Relaxed structures from a DFT study of the reaction Si-H + H2 → Si-H + H2 of one molecule with one Si-H bond in hydrogenated amorphous silicon, with 10% H (modelled as H12Si108)

They can include metastable forms, forms that only their symmetry keeps from distorting, and reference structures, such as a clean host or a free molecule. Many lattices were held, and may come from another functional. Learned potentials proposed many of the starting structures, and made any amorphous part.

A cell of the film with the gas or its products, at a minimum along the reaction's path (14 H and 108 Si atoms), relaxed in r2SCAN+rVV10:
122
Lattice="13.0923 -0.1068 0.4186 -0.1023 13.1515 -0.1951 0.4196 -0.1973 13.6696" pbc="T T T"
H 3.514 3.22 0.325
H 6.94 0.401 0.449
Si 9.213 2.572 0.426
Si 2.098 5.917 0.361
Si 12.309 4.627 0.593
Si 4.535 8.425 0.637
Si 8.852 10.081 0.565
Si 4.969 10.726 0.651
Si 9.535 12.232 1.128
Si 5.904 4.984 1.346
Si 11.388 2.617 1.38
Si 3.602 4.286 1.367
Si 0.182 6.255 1.704
Si 3.124 11.692 1.713
Si 11.796 12.272 1.733
Si 6.859 10.521 1.841
Si 7.881 3.794 1.896
Si 12.944 10.127 1.949
Si 9.32 5.706 2.038
Si 7.834 7.46 1.982
Si 9.692 8.865 2.345
Si 11.91 8.12 2.609
Si 4.332 7.865 2.917
Si 8.094 12.097 2.917
Si 1.483 10.722 3.125
Si 3.333 0.574 3.153
Si 6.127 6.436 3.173
Si 2.839 2.965 3.303
Si 11.703 2.491 3.715
Si 5.862 9.437 3.718
Si 0.792 5.926 3.977
Si 1.233 12.905 3.973
Si 12.153 0.165 4.055
Si 7.81 2.873 4.083
Si 9.289 10.461 4.079
Si 0.621 3.558 4.22
Si 10.039 5.925 4.353
Si 7.379 0.599 4.504
Si 2.762 7.28 4.559
Si 5.061 0.076 4.818
Si 11.995 7.216 4.793
Si 9.935 3.642 4.871
Si 1.613 9.276 4.99
Si 7.732 9.106 5.172
Si 4.933 10.957 5.271
Si 10.655 11.981 5.258
Si 3.847 3.257 5.414
Si 6.211 3.755 5.544
Si 6.376 6.045 5.46
Si 8.522 7.03 5.878
Si 1.998 12.738 6.156
Si 8.804 -0.016 6.293
Si 4.322 6.786 6.412
Si 2.893 10.604 6.377
Si 3.904 1.149 6.529
Si 12.677 8.686 6.519
Si 6.438 10.102 6.833
Si 12.936 3.282 6.94
Si 11.646 10.806 7.044
Si 10.571 3.464 7.101
Si 3.15 4.819 7.055
Si 0.142 12.492 7.474
Si 8.986 1.844 7.704
Si 6.968 3.162 7.684
Si 7.927 11.613 7.696
Si 0.899 5.158 7.769
Si 5.459 8.275 7.993
Si 9.236 7.832 8.117
Si 9.681 10.191 8.263
Si 13.078 1.5 8.445
Si 5.181 1.84 8.388
Si 13.03 7.19 8.392
Si 2.478 10.105 8.684
H 4.548 6.144 8.817
Si 3.635 3.477 8.93
H 7.508 12.45 8.85
Si 10.304 4.634 9.145
Si 7.256 7.181 9.24
H 5.328 11.981 9.351
H 5.498 0.867 9.463
Si 1.663 2.369 9.475
Si 6.821 4.856 9.477
Si 10.932 6.84 9.471
Si 1.077 11.804 9.475
Si 1.363 8.202 9.607
Si 4.319 9.218 9.758
Si 9.215 1.509 9.986
Si 0.766 4.432 10.143
Si 4.517 5.337 10.095
Si 11.555 1.486 10.211
H 7.113 10.741 10.446
Si 5.641 10.979 10.405
H 3.702 0.252 10.488
Si 8.595 3.794 10.548
Si 10.024 10.694 10.518
Si 2.242 0.495 10.695
Si 11.642 3.683 10.827
Si 3.338 7.36 10.814
Si 12.305 10.979 11.101
Si 9.312 12.858 11.307
Si 7.348 7.816 11.599
H 6.287 8.864 11.763
Si 13.074 8.889 11.838
H 5.718 2.166 11.942
Si 11.137 7.472 11.898
Si 11.738 -0.033 12.043
H 5.862 2.875 12.133
Si 9.356 8.991 12.053
Si 9.933 3.993 12.439
Si 1.494 4.395 12.396
Si 4.849 11.727 12.432
H 2.131 3.045 12.47
H 5.261 0.013 12.891
Si 1.943 0.475 12.982
Si 3.06 7.759 13.1
Si 1.424 9.463 13.226
Si 2.629 11.489 13.187
Si 8.777 0.266 13.635
Si 10.898 5.737 13.601
H 2.939 1.304 13.72
Si 6.825 6.835 13.767
Si 12.828 0.577 14.021

A cell of the film with the gas or its products, at a minimum along the reaction's path (14 H and 108 Si atoms), relaxed in r2SCAN+rVV10:
122
Lattice="13.0923 -0.1068 0.4186 -0.1023 13.1515 -0.1951 0.4196 -0.1973 13.6696" pbc="T T T"
Si 6.374 7.142 0.127
H 2.418 1.633 0.157
H 3.494 3.335 0.345
H 6.911 0.477 0.444
Si 12.323 0.889 0.399
Si 2.063 6.033 0.391
Si 9.158 2.674 0.453
Si 12.285 4.715 0.631
Si 8.819 10.183 0.582
Si 4.51 8.544 0.666
Si 4.912 10.852 0.666
Si 9.501 12.332 1.159
Si 11.322 2.728 1.423
Si 3.567 4.395 1.395
Si 5.864 5.1 1.38
Si 0.147 6.356 1.739
Si 6.816 10.641 1.844
Si 3.079 11.794 1.785
Si 11.758 12.37 1.775
Si 7.835 3.9 1.922
Si 7.805 7.558 2.01
Si 12.902 10.217 2.005
Si 9.289 5.805 2.063
Si 9.656 8.97 2.368
Si 11.866 8.214 2.653
Si 4.305 7.977 2.944
Si 8.057 12.2 2.944
Si 3.31 0.679 3.207
Si 6.097 6.547 3.207
Si 1.438 10.818 3.184
Si 2.809 3.068 3.338
Si 5.836 9.549 3.729
Si 11.668 2.595 3.752
Si 0.768 6.03 4.011
Si 1.2 13.009 4.014
Si 12.125 0.272 4.088
Si 7.778 2.979 4.112
Si 9.264 10.568 4.101
Si 0.59 3.662 4.252
Si 10.015 6.019 4.377
Si 7.356 0.704 4.535
Si 2.742 7.386 4.591
Si 11.966 7.311 4.835
Si 5.043 0.184 4.868
Si 9.903 3.742 4.905
Si 1.596 9.376 5.039
Si 7.711 9.199 5.176
Si 4.918 11.059 5.302
Si 10.636 12.082 5.287
Si 3.819 3.363 5.451
Si 6.35 6.152 5.495
Si 6.182 3.861 5.577
Si 8.503 7.127 5.891
Si 1.979 12.84 6.193
Si 8.785 0.085 6.321
Si 2.882 10.709 6.418
Si 4.299 6.899 6.455
Si 3.878 1.255 6.575
Si 12.663 8.785 6.556
Si 6.433 10.187 6.844
Si 12.907 3.386 6.975
Si 10.541 3.564 7.134
Si 3.125 4.93 7.09
Si 11.653 10.912 7.065
Si 0.138 12.595 7.526
Si 8.963 1.938 7.734
Si 6.94 3.245 7.709
Si 7.923 11.695 7.705
Si 0.875 5.268 7.798
Si 5.469 8.371 8.038
Si 9.24 7.903 8.126
Si 9.7 10.282 8.265
Si 5.142 1.958 8.435
Si 13.031 7.304 8.433
Si 13.059 1.604 8.483
Si 2.5 10.222 8.736
H 4.533 6.257 8.857
H 7.479 12.488 8.881
Si 3.599 3.599 8.973
Si 10.284 4.728 9.181
Si 7.263 7.208 9.253
H 5.085 12.207 9.386
H 5.463 1.017 9.535
Si 1.625 2.495 9.521
Si 6.792 4.914 9.501
Si 10.931 6.931 9.5
Si 1.094 11.922 9.528
Si 1.371 8.32 9.648
H 7.135 9.757 9.629
H 7.878 9.696 9.717
Si 4.369 9.367 9.818
Si 9.2 1.599 10.013
Si 4.5 5.453 10.137
Si 0.729 4.56 10.177
Si 11.537 1.582 10.25
Si 10.044 10.782 10.53
Si 5.449 11.305 10.509
H 3.664 0.454 10.602
Si 8.572 3.88 10.58
Si 2.196 0.641 10.774
H 6.912 11.403 10.753
Si 11.617 3.778 10.867
Si 3.35 7.502 10.855
Si 12.314 11.085 11.138
Si 9.395 -0.216 11.515
Si 7.352 7.872 11.62
H 6.315 8.956 11.722
Si 11.134 7.564 11.93
Si 13.063 8.987 11.873
Si 11.705 0.059 12.075
Si 9.356 9.076 12.075
Si 1.467 4.507 12.425
H 2.135 3.172 12.485
Si 9.904 4.095 12.473
Si 4.652 11.941 12.544
H 5.098 0.212 13.051
Si 1.851 0.624 13.058
Si 3.034 7.877 13.139
Si 1.38 9.563 13.281
Si 2.486 11.637 13.312
Si 8.752 0.355 13.646
Si 10.881 5.835 13.634

A cell of the film with the gas or its products, at a minimum along the reaction's path (14 H and 108 Si atoms), relaxed in r2SCAN+rVV10:
122
Lattice="13.5731 0.2809 -0.1255 0.2768 13.2642 -0.0296 -0.1275 -0.0315 12.9481" pbc="T T T"
Si 0.332 1.541 0.131
Si 2.952 10.124 0.114
Si 12.748 11.517 0.052
H 11.306 1.023 0.189
H 12.333 10.095 0.179
Si 1.505 3.472 0.435
Si 7.273 3.384 0.495
Si 10.767 2.332 0.65
H 12.479 7.902 0.591
H 11.872 3.323 0.752
Si 8.746 8.697 1.055
Si 0.279 7.313 1.208
Si 6.829 7.284 1.151
Si 9.034 12.714 1.217
Si 3.378 2.321 1.311
Si 7.153 1.166 1.416
Si 7.631 10.775 1.364
Si 0.851 5.152 1.929
Si 3.11 5.762 1.946
H 11.911 5.944 1.871
Si 7.441 5.128 1.996
Si 2.928 11.353 2.148
Si 12.773 12.322 2.251
Si 0.168 0.784 2.423
H 11.393 9.577 2.446
Si 2.581 0.472 2.533
Si 10.322 8.592 2.804
Si 10.404 1.943 2.882
Si 3.933 3.898 2.996
Si 1.09 8.517 3.04
Si 10.529 12.864 2.967
Si 11.17 6.415 3.072
Si 5.688 8.089 3.095
Si 3.343 7.642 3.252
Si 0.924 10.806 3.321
Si 6.53 10.26 3.416
Si 9.299 5.187 3.487
Si 6.542 0.791 3.647
Si 5.977 4.586 3.746
Si 12.556 2.448 3.799
Si 4.449 11.111 3.889
Si 0.257 4.174 4.071
Si 4.322 0.148 4.196
Si 9.116 3.041 4.462
Si 8.775 12.805 4.612
Si 6.832 2.779 4.84
Si 6.364 6.629 4.821
Si 2.514 4.087 4.906
Si 12.57 6.164 4.952
Si 9.547 8.932 5.005
Si 8.651 6.692 5.142
Si 0.586 7.527 5.059
Si 2.678 6.536 5.25
Si 7.926 10.655 5.285
Si 1.187 11.124 5.662
Si 9.616 1.225 5.907
Si 11.958 1.482 5.912
Si 3.464 10.429 5.903
Si 13.666 9.507 6.447
Si 4.419 0.699 6.461
Si 3.647 8.172 6.598
Si 11.338 9.034 6.577
Si 3.032 2.633 6.717
Si 0.363 13.07 6.802
Si 5.64 7.168 6.92
Si 6.18 2.187 7.081
Si 11.632 6.731 7.06
Si 9.414 5.974 7.207
Si 6.829 10.795 7.442
Si 4.594 11.774 7.491
Si 1.365 1.559 7.847
Si 8.388 1.843 7.795
Si 11.554 2.66 7.943
Si 4.524 3.458 8.303
Si 9.548 3.845 8.289
Si 6.579 8.665 8.409
Si 4.82 5.775 8.613
Si 8.707 7.723 8.608
Si 10.227 9.569 8.562
Si 0.872 8.535 8.726
Si 3.186 7.739 8.809
Si 8.62 11.317 8.887
Si 13.419 12.771 8.887
Si 13.529 3.166 9.037
Si 12.825 7.18 9.114
Si 8.93 0.303 9.453
Si 3.291 11.581 9.48
Si 11.27 0.877 9.565
Si 1.664 0.241 9.712
Si 1.066 10.632 9.757
H 2.446 6.395 10.028
Si 0.25 4.964 10.172
Si 4.946 8.565 10.246
Si 11.356 8.647 10.412
Si 9.751 4.562 10.539
Si 6.369 5.608 10.46
H 2.332 6.976 10.532
Si 3.947 2.95 10.61
Si 8.518 6.531 10.582
Si 7.582 1.448 11.042
Si 12.51 2.257 11.015
H 12.352 9.535 11.073
Si 8.322 10.466 11.063
Si 6.162 3.434 11.259
Si 11.963 4.532 11.281
Si 4.391 10.539 11.331
H 1.189 8.233 11.353
Si 2.244 4.445 11.473
Si 9.318 8.385 11.736
H 9.467 11.228 11.661
Si 1.795 0.209 12.008
Si 5.419 7.011 12.04
Si 1.137 11.287 12.034
Si 8.997 2.965 12.129
H 11.629 12.16 12.112
Si 3.912 1.21 12.218
Si 6.441 11.21 12.262
Si 6.053 0.268 12.431
Si 3.318 6.191 12.65
H 11.927 5.111 12.657
Si 1.828 7.983 12.697
H 9.528 12.747 12.815

A cell of the film with the gas or its products, at a minimum along the reaction's path (14 H and 108 Si atoms), relaxed in r2SCAN+rVV10:
122
Lattice="13.5731 0.2809 -0.1255 0.2768 13.2642 -0.0296 -0.1275 -0.0315 12.9481" pbc="T T T"
Si 12.81 11.526 0.009
H 11.341 0.974 0.142
Si 0.394 1.581 0.084
Si 3.005 10.146 0.088
H 12.384 10.106 0.101
Si 1.559 3.54 0.341
Si 7.333 3.379 0.468
Si 10.824 2.291 0.603
H 11.95 3.255 0.711
H 12.589 8.142 0.952
Si 8.804 8.708 1.004
Si 6.905 7.28 1.125
Si 9.091 12.709 1.183
Si 3.414 2.353 1.26
Si 0.41 7.418 1.318
Si 7.679 10.778 1.328
Si 7.209 1.16 1.383
H 11.923 5.941 1.769
Si 0.917 5.194 1.886
Si 3.183 5.801 1.883
Si 7.502 5.125 1.968
Si 3.004 11.37 2.126
Si 12.844 12.319 2.215
Si 0.232 0.792 2.374
H 11.424 9.607 2.426
Si 2.646 0.492 2.494
Si 10.464 1.936 2.841
Si 10.368 8.599 2.757
Si 3.988 3.926 2.939
Si 10.593 12.857 2.931
Si 11.22 6.418 2.992
Si 5.798 8.082 3.09
Si 1.287 8.572 3.107
Si 3.478 7.622 3.267
Si 1.009 10.843 3.322
Si 6.592 10.269 3.39
Si 9.358 5.189 3.456
Si 6.596 0.774 3.612
Si 6.033 4.591 3.714
Si 12.617 2.451 3.753
Si 4.496 11.08 3.887
Si 0.323 4.178 4.013
Si 4.377 0.126 4.166
Si 9.166 3.035 4.414
Si 8.838 12.802 4.576
Si 6.88 2.77 4.796
Si 6.428 6.62 4.824
Si 2.574 4.076 4.86
Si 12.637 6.183 4.863
Si 9.607 8.925 4.963
Si 8.713 6.683 5.119
Si 0.674 7.527 5.056
Si 2.758 6.509 5.244
Si 7.992 10.654 5.252
Si 1.247 11.117 5.661
Si 9.674 1.227 5.864
Si 12.017 1.476 5.867
Si 3.507 10.383 5.913
Si 4.48 0.687 6.427
Si 11.411 9.034 6.527
Si 0.183 9.202 6.591
Si 3.085 2.614 6.67
Si 3.619 8.12 6.702
Si 0.414 13.06 6.768
Si 5.649 7.169 6.912
Si 6.236 2.184 7.039
Si 11.691 6.723 6.973
Si 9.486 5.961 7.17
Si 6.874 10.784 7.396
Si 4.651 11.765 7.456
Si 1.417 1.546 7.804
Si 8.443 1.846 7.751
Si 11.609 2.634 7.909
Si 4.569 3.434 8.267
Si 9.609 3.837 8.258
Si 6.634 8.659 8.378
Si 10.259 9.593 8.484
Si 4.854 5.742 8.609
Si 8.767 7.721 8.555
Si 0.95 8.462 8.78
Si 8.653 11.325 8.834
Si 13.48 12.727 8.841
Si 3.229 7.598 8.947
Si 12.828 7.153 9.038
Si 0.011 2.864 9.126
Si 8.971 0.302 9.407
Si 11.32 0.83 9.51
Si 3.361 11.58 9.451
Si 1.712 0.225 9.671
Si 1.16 10.609 9.734
Si 0.285 4.965 10.1
Si 5.017 8.581 10.235
Si 11.369 8.666 10.313
Si 6.415 5.615 10.449
Si 9.802 4.56 10.508
Si 8.57 6.534 10.536
Si 3.995 2.978 10.574
Si 7.636 1.454 11.004
Si 12.559 2.196 10.954
H 12.385 9.512 10.999
Si 8.369 10.481 11.013
Si 6.216 3.436 11.231
Si 12.021 4.453 11.218
H 1.165 8.221 11.328
Si 4.448 10.552 11.31
Si 2.308 4.54 11.365
H 9.522 11.235 11.603
Si 9.36 8.399 11.677
H 12.839 6.96 11.817
Si 1.851 0.236 11.964
Si 5.49 7.043 12.024
Si 1.202 11.314 12.001
Si 9.054 2.962 12.098
H 11.696 12.192 12.083
Si 3.964 1.235 12.177
H 12.202 7.054 12.197
Si 6.499 11.227 12.226
Si 6.103 0.283 12.393
H 12.005 4.901 12.636
Si 3.355 6.274 12.569
Si 1.845 8.029 12.657
H 9.58 12.735 12.779

A cell of the film with the gas or its products, at a minimum along the reaction's path (14 H and 108 Si atoms), relaxed in r2SCAN+rVV10:
122
Lattice="13.0923 -0.1068 0.4186 -0.1023 13.1515 -0.1951 0.4196 -0.1973 13.6696" pbc="T T T"
H 3.484 3.357 0.3
Si 2.068 6.066 0.296
H 6.909 0.54 0.392
Si 9.17 2.727 0.364
Si 8.814 10.226 0.502
Si 12.263 4.785 0.55
Si 4.483 8.566 0.571
Si 4.929 10.869 0.594
Si 9.505 12.375 1.064
Si 11.348 2.767 1.321
Si 3.569 4.441 1.325
Si 5.867 5.138 1.302
Si 0.161 6.414 1.65
Si 3.093 11.854 1.656
Si 11.772 12.409 1.664
Si 7.845 3.947 1.84
Si 6.823 10.669 1.779
Si 7.799 7.614 1.939
Si 12.937 10.261 1.87
Si 9.282 5.861 1.982
Si 9.663 9.017 2.283
Si 11.882 8.273 2.546
Si 4.286 8.012 2.865
Si 8.058 12.248 2.853
Si 3.299 0.738 3.11
Si 6.088 6.591 3.127
Si 1.457 10.87 3.064
Si 2.809 3.142 3.289
Si 11.669 2.636 3.657
Si 5.821 9.588 3.656
Si 0.759 6.082 3.93
Si 1.198 13.053 3.916
Si 12.121 0.306 3.989
Si 7.778 3.025 4.024
Si 9.256 10.613 4.016
Si 0.58 3.715 4.171
Si 10.008 6.076 4.295
Si 7.345 0.75 4.446
Si 2.735 7.431 4.533
Si 11.961 7.372 4.732
Si 5.025 0.235 4.769
Si 9.905 3.793 4.814
Si 1.58 9.43 4.935
Si 7.699 9.257 5.105
Si 4.895 11.112 5.209
Si 10.619 12.131 5.198
Si 3.82 3.434 5.41
Si 6.345 6.2 5.413
Si 6.182 3.91 5.486
Si 8.49 7.182 5.82
Si 1.959 12.892 6.101
Si 8.772 0.141 6.236
Si 2.857 10.761 6.321
Si 4.31 6.955 6.394
Si 3.868 1.303 6.486
Si 12.641 8.839 6.458
Si 6.413 10.263 6.762
Si 12.91 3.439 6.894
Si 10.543 3.625 7.045
Si 11.606 10.955 6.987
Si 3.162 4.999 7.094
Si 8.956 2.004 7.649
Si 6.929 3.312 7.622
Si 7.895 11.771 7.639
Si 0.88 5.309 7.739
Si 13.193 12.538 7.835
Si 5.431 8.456 7.934
Si 9.186 7.978 8.064
Si 9.64 10.339 8.208
Si 5.154 1.983 8.337
Si 12.994 7.34 8.326
Si 13.048 1.653 8.392
Si 2.437 10.255 8.624
H 7.469 12.602 8.794
Si 3.638 3.629 8.949
Si 10.275 4.794 9.089
Si 7.196 7.327 9.181
H 5.287 12.109 9.291
H 5.488 1.01 9.406
Si 1.642 2.516 9.418
Si 6.721 5.015 9.383
Si 10.897 6.998 9.41
Si 1.037 11.953 9.414
Si 1.334 8.341 9.532
Si 4.278 9.367 9.694
Si 9.176 1.675 9.931
Si 0.727 4.568 10.107
Si 11.517 1.635 10.153
H 3.671 0.387 10.429
Si 4.509 5.26 10.4
H 7.077 10.878 10.384
Si 5.605 11.12 10.356
Si 8.539 3.977 10.461
Si 9.983 10.846 10.461
Si 2.213 0.639 10.635
Si 3.34 7.436 10.639
Si 11.595 3.832 10.775
Si 12.267 11.124 11.04
Si 9.379 -0.137 11.442
Si 7.3 7.96 11.546
H 6.248 9.015 11.714
H 4.617 4.798 11.825
Si 11.105 7.622 11.838
Si 13.047 9.031 11.768
Si 11.704 0.115 11.984
H 6.077 2.131 12.021
Si 9.316 9.133 11.99
H 6.205 2.845 12.204
Si 9.872 4.151 12.371
Si 1.445 4.527 12.364
Si 4.817 11.877 12.379
H 2.064 3.17 12.454
H 5.231 0.162 12.84
Si 1.911 0.62 12.921
Si 3.058 7.868 12.956
Si 1.422 9.588 13.139
Si 2.598 11.633 13.127
Si 10.854 5.885 13.541
Si 8.744 0.414 13.578
H 2.91 1.439 13.664
Si 6.788 6.989 13.727
Si 12.795 0.729 13.961

A cell of the film with the gas or its products, at a minimum along the reaction's path (14 H and 108 Si atoms), relaxed in r2SCAN+rVV10:
122
Lattice="13.0923 -0.1068 0.4186 -0.1023 13.1515 -0.1951 0.4196 -0.1973 13.6696" pbc="T T T"
Si 6.479 7.205 0.137
H 3.578 3.335 0.241
Si 2.097 6.007 0.289
H 6.934 0.5 0.413
Si 9.2 2.681 0.37
Si 12.272 4.745 0.547
Si 8.847 10.183 0.524
Si 4.523 8.537 0.577
Si 4.961 10.839 0.595
Si 9.534 12.334 1.079
Si 11.376 2.718 1.321
Si 3.625 4.398 1.293
Si 5.927 5.116 1.323
Si 0.193 6.356 1.647
Si 3.11 11.799 1.641
Si 11.802 12.359 1.666
Si 6.852 10.629 1.79
Si 7.883 3.901 1.855
Si 12.971 10.21 1.861
Si 9.316 5.815 2.005
Si 7.864 7.592 2.016
Si 9.719 8.99 2.309
Si 11.925 8.223 2.55
Si 4.314 7.974 2.866
Si 8.091 12.202 2.868
Si 3.318 0.678 3.08
Si 6.119 6.557 3.149
Si 1.483 10.816 3.059
Si 2.832 3.075 3.228
Si 11.691 2.583 3.656
Si 5.858 9.539 3.664
Si 0.793 6.025 3.927
Si 1.222 12.999 3.906
Si 12.143 0.253 3.993
Si 7.804 2.971 4.034
Si 9.284 10.57 4.039
Si 0.607 3.655 4.158
Si 10.041 6.018 4.314
Si 7.367 0.699 4.455
Si 2.761 7.39 4.528
Si 5.045 0.169 4.734
Si 11.994 7.313 4.732
Si 9.929 3.733 4.825
Si 1.595 9.379 4.935
Si 7.726 9.208 5.125
Si 4.917 11.056 5.212
Si 10.64 12.089 5.216
Si 3.836 3.368 5.342
Si 6.368 6.146 5.425
Si 6.198 3.856 5.482
Si 8.514 7.127 5.834
Si 1.972 12.831 6.092
Si 8.784 0.086 6.254
Si 2.879 10.704 6.322
Si 3.876 1.242 6.431
Si 4.33 6.904 6.386
Si 12.656 8.781 6.458
Si 6.427 10.205 6.778
Si 12.919 3.367 6.884
Si 3.133 4.947 6.978
Si 11.613 10.886 6.994
Si 10.552 3.566 7.058
Si 6.935 3.251 7.622
Si 8.964 1.947 7.666
Si 0.883 5.248 7.714
Si 7.906 11.714 7.657
Si 13.208 12.464 7.834
Si 5.449 8.386 7.949
Si 9.183 7.907 8.09
Si 9.646 10.273 8.222
Si 5.162 1.897 8.277
Si 12.989 7.273 8.321
Si 13.014 1.571 8.38
Si 2.454 10.181 8.623
Si 3.585 3.519 8.76
H 7.477 12.543 8.812
Si 10.27 4.733 9.105
Si 7.197 7.244 9.222
H 5.275 11.987 9.271
H 5.442 0.942 9.378
Si 1.63 2.427 9.37
Si 6.685 4.927 9.409
Si 10.902 6.936 9.425
Si 1.065 11.889 9.411
Si 1.33 8.277 9.522
Si 4.274 9.259 9.708
Si 9.164 1.619 9.951
Si 0.76 4.492 10.084
Si 11.507 1.578 10.158
Si 4.39 5.073 10.273
H 3.697 0.335 10.417
H 7.081 10.78 10.356
Si 5.609 11.017 10.35
Si 8.53 3.916 10.485
Si 10.012 10.806 10.465
Si 2.239 0.582 10.617
Si 3.302 7.316 10.62
Si 11.616 3.778 10.773
Si 12.294 11.078 11.042
Si 9.394 -0.188 11.458
H 4.32 4.372 11.594
Si 7.365 7.929 11.585
H 6.283 8.958 11.739
Si 11.126 7.574 11.847
Si 13.068 8.98 11.765
Si 11.723 0.063 11.991
Si 9.362 9.11 12.006
H 5.099 6.427 12.249
Si 9.895 4.103 12.374
Si 1.449 4.475 12.361
Si 4.854 11.831 12.365
H 2.032 3.105 12.472
H 5.317 5.773 12.553
H 5.275 0.124 12.779
Si 1.936 0.569 12.904
Si 3.088 7.812 12.953
Si 1.455 9.537 13.127
Si 2.629 11.583 13.108
Si 8.768 0.368 13.595
H 2.939 1.39 13.642
Si 10.862 5.843 13.55
Si 12.823 0.679 13.961

A cell of the film after the reaction, with the volatile product taken out (12 H and 108 Si atoms), relaxed in r2SCAN+rVV10:
120
Lattice="13.0923 -0.1068 0.4186 -0.1023 13.1515 -0.1951 0.4196 -0.1973 13.6696" pbc="T T T"
H 3.505 3.299 0.287
Si 2.087 6.007 0.29
H 6.929 0.487 0.393
Si 9.192 2.669 0.361
Si 12.279 4.729 0.545
Si 8.83 10.168 0.497
Si 4.502 8.514 0.562
Si 4.947 10.819 0.585
Si 9.521 12.317 1.061
Si 11.368 2.71 1.318
Si 3.587 4.38 1.316
Si 5.886 5.079 1.294
Si 0.178 6.355 1.645
Si 3.11 11.797 1.651
Si 11.788 12.351 1.66
Si 7.863 3.889 1.835
Si 6.839 10.611 1.774
Si 7.814 7.558 1.933
Si 12.954 10.204 1.864
Si 9.297 5.805 1.978
Si 9.68 8.959 2.278
Si 11.899 8.215 2.54
Si 8.074 12.189 2.849
Si 4.301 7.954 2.856
Si 3.314 0.68 3.105
Si 6.103 6.532 3.119
Si 1.473 10.813 3.058
Si 2.825 3.083 3.281
Si 5.837 9.529 3.649
Si 11.685 2.578 3.654
Si 0.775 6.024 3.925
Si 1.214 12.995 3.911
Si 12.136 0.248 3.985
Si 7.793 2.966 4.02
Si 9.272 10.554 4.011
Si 0.596 3.656 4.168
Si 10.023 6.018 4.29
Si 7.361 0.691 4.441
Si 2.751 7.374 4.525
Si 11.976 7.314 4.726
Si 5.041 0.175 4.763
Si 9.92 3.734 4.811
Si 1.594 9.371 4.929
Si 7.714 9.198 5.099
Si 4.91 11.053 5.203
Si 10.634 12.072 5.194
Si 3.836 3.374 5.404
Si 6.361 6.142 5.406
Si 6.197 3.852 5.48
Si 8.505 7.123 5.815
Si 1.974 12.832 6.097
Si 8.787 0.081 6.231
Si 2.873 10.701 6.316
Si 4.325 6.898 6.386
Si 3.882 1.243 6.48
Si 12.655 8.779 6.454
Si 6.428 10.204 6.757
Si 12.925 3.38 6.89
Si 10.557 3.567 7.043
Si 11.62 10.895 6.982
Si 3.175 4.943 7.083
Si 8.971 1.944 7.644
Si 6.945 3.252 7.614
Si 7.909 11.712 7.635
Si 0.895 5.251 7.734
Si 13.207 12.478 7.83
Si 5.445 8.396 7.929
Si 9.2 7.919 8.06
Si 9.654 10.28 8.204
Si 5.169 1.923 8.329
Si 13.005 7.28 8.322
Si 13.062 1.594 8.388
Si 2.451 10.193 8.619
H 7.482 12.544 8.789
Si 3.652 3.57 8.934
Si 10.284 4.73 9.091
Si 7.21 7.267 9.176
H 5.299 12.045 9.28
H 5.5 0.955 9.405
Si 1.659 2.456 9.411
Si 6.737 4.954 9.376
Si 10.908 6.937 9.408
Si 1.051 11.892 9.409
Si 1.348 8.281 9.528
Si 4.292 9.305 9.69
Si 9.19 1.612 9.927
Si 11.531 1.577 10.15
Si 0.744 4.508 10.1
Si 5.618 11.059 10.349
H 3.684 0.326 10.42
Si 4.525 5.194 10.391
H 7.09 10.816 10.375
Si 8.546 3.911 10.467
Si 9.998 10.787 10.457
Si 2.227 0.578 10.629
Si 3.353 7.372 10.636
Si 11.613 3.774 10.772
Si 12.282 11.065 11.036
Si 9.393 -0.197 11.439
Si 7.316 7.901 11.54
H 6.264 8.956 11.707
H 4.642 4.71 11.81
Si 11.12 7.564 11.834
Si 13.063 8.973 11.764
Si 11.719 0.056 11.98
Si 9.331 9.075 11.985
Si 9.892 4.093 12.368
Si 1.459 4.471 12.358
Si 4.839 11.833 12.37
H 2.073 3.112 12.45
H 5.256 0.122 12.812
Si 1.924 0.56 12.915
Si 3.076 7.81 12.951
Si 1.441 9.531 13.133
Si 2.619 11.577 13.12
Si 10.869 5.829 13.538
Si 8.764 0.358 13.576
H 2.923 1.383 13.656
Si 6.805 6.932 13.721
Si 12.809 0.67 13.956
